Relaxed structures: In0.25Al0.75As/In0.5Ga0.5As on InP(001)

Each layer is strained to the substrate's lattice, and an alloy is one quasirandom cell.

A superlattice of the two layers (Al17As48Ga12In19), relaxed in r2SCAN:
96
Lattice="8.3226 0 0 0 8.3226 0 0 0 34.4744" pbc="T T T"
Al 4.213 4.171 0.71
Al 8.263 4.175 0.669
Al 4.221 8.307 0.683
In 8.26 8.304 0.657
As 2.067 4.185 1.933
As 2.173 8.303 2.005
As 6.248 4.155 2.149
As 6.147 0.007 2.222
In 2.09 2.1 3.519
Al 6.23 6.229 3.534
Al 6.229 2.095 3.57
In 2.091 6.225 3.559
As 4.246 2.089 5.031
As 8.235 2.08 5.012
As 4.276 6.233 5.011
As 8.208 6.243 4.991
Al 4.201 4.174 6.353
Al 8.275 4.175 6.351
Al 4.204 8.308 6.357
Al 8.278 8.309 6.353
As 2.087 4.259 7.626
As 2.078 8.225 7.644
As 6.244 0.001 7.775
As 6.228 4.16 7.756
In 2.099 2.09 9.113
Al 6.228 2.092 9.116
Al 2.095 6.23 9.104
Al 6.23 6.231 9.115
As 8.314 6.149 10.437
As 8.213 2.174 10.525
As 4.173 6.25 10.509
As 4.275 2.071 10.596
Al 4.201 4.177 11.893
Al 8.271 4.181 11.921
Al 4.21 8.306 11.934
In 8.267 8.302 11.943
As 2.09 4.151 13.156
As 2.181 0.011 13.287
As 6.216 4.182 13.353
As 6.134 8.31 13.485
In 2.119 2.124 14.81
Al 6.209 2.12 14.774
In 2.118 6.201 14.77
Al 6.209 6.208 14.796
As 8.207 2.17 16.199
As 8.23 6.157 16.176
As 4.285 2.097 16.308
As 4.258 6.224 16.285
Ga 8.267 4.178 17.621
Ga 4.22 8.306 17.647
Ga 4.211 4.175 17.662
In 8.275 8.312 17.671
As 2.071 4.161 18.914
As 2.199 0.007 19.027
As 6.246 4.238 19.073
As 6.129 8.234 19.184
In 2.116 6.205 20.546
In 2.126 2.124 20.555
In 6.208 2.112 20.612
Ga 6.203 6.198 20.562
As 8.218 6.24 21.953
As 0.021 2.074 22.089
As 4.264 6.134 22.074
As 4.151 2.192 22.21
Ga 4.198 4.205 23.601
In 8.292 4.201 23.586
In 4.194 8.285 23.595
In 8.284 8.276 23.592
As 2.186 4.27 25.002
As 6.141 4.166 25.11
As 2.076 8.213 25.113
As 6.241 0.006 25.221
In 2.113 2.113 26.507
Ga 6.204 2.118 26.529
Ga 2.119 6.206 26.498
Ga 6.212 6.215 26.511
As 0.006 6.136 27.808
As 8.219 2.192 27.921
As 4.162 6.246 27.913
As 4.261 2.072 28.027
Ga 4.185 4.197 29.307
Ga 8.288 4.205 29.319
In 8.297 8.287 29.314
Ga 4.197 8.281 29.352
As 2.09 4.169 30.619
As 6.219 4.275 30.71
As 2.176 8.322 30.736
As 6.156 8.205 30.828
In 2.128 2.124 32.25
In 6.203 2.116 32.204
Ga 6.198 6.198 32.245
In 2.12 6.204 32.261
As 8.305 2.185 33.732
As 8.208 6.134 33.658
As 4.275 6.221 33.792
As 4.191 2.092 33.866
